Computed properties of In2VCS (P-6m2)

In2VCS was modelled from Tl2VCS (P-6m2; itself a randomly generated crystal) by replacing Tl by In.

How was it computed?
The geometry is from PBEsol (420 eV cutoff) under symmetry constraints. Single-point runs followed with the hybrid HSEsol and r2SCAN. Values from the machine-learned potential PET-OMat-S follow a separate relaxation.

Computing times, on virtual CPUs of a shared Intel Xeon (Granite Rapids) server
Method | k-points | One run
PBEsol | 13×13×4 | 2.3 min on 1 CPU
r2SCAN | 13×13×4 | 3 min on 1 CPU
HSEsol | 7×7×2 | 1.9 min on 4 CPUs
PET-OMat-S | n/a | under 1 s on 1 CPU
One run is the wall time to compute the 5-atom cell from scratch, at fixed geometry with those k-points, plus any analysis of its bands, orbitals and charges, which differs between methods.

The density of states is a broadened average over interpolated bands, and can be 20% or more from the value at the Fermi level itself. The formation energy's elemental references include diamond-cubic C and the S8 molecule. Bulk In2VCS was computed with parallel spins. At its relaxed geometry under PBEsol, the lower of two antiparallel starts ends within 15 meV per magnetic atom, so the true order is left open.

Where are the atoms?
data_In2VCS
_symmetry_space_group_name_H-M 'P-6m2'
_symmetry_Int_Tables_number 187
_cell_length_a 3.417
_cell_length_b 3.417
_cell_length_c 9.174
_cell_angle_alpha 90
_cell_angle_beta 90
_cell_angle_gamma 120
loop_
_atom_site_label
_atom_site_fract_x
_atom_site_fract_y
_atom_site_fract_z
C1 0 0 0.5
S1 0 0 0
V1 0.6667 0.3333 0.5
In1 0.6667 0.3333 0.2024

What does the calculation predict?
Property | Method and value
Formation energy (eV/atom) | PBEsol gives 0.210, PET-OMat-S gives 0.184
Spin moment per atom (μB) | PBEsol gives 0.11, HSEsol gives 0.21, r2SCAN gives 0.18
Volume per atom (Å³) | PBEsol gives 18.56, PET-OMat-S gives 19.33
Bulk modulus (GPa) | PET-OMat-S gives 75
Density of states at E_F (states/eV per atom) | PBEsol gives 0.65, r2SCAN gives 0.45

It has no band gap in PBEsol, and the states at the Fermi level are mainly V d.

What is known of its stability?
At 0 K, PET-OMat-S finds no imaginary vibration in a supercell of 80 atoms. In PBEsol it is unstable against its elements.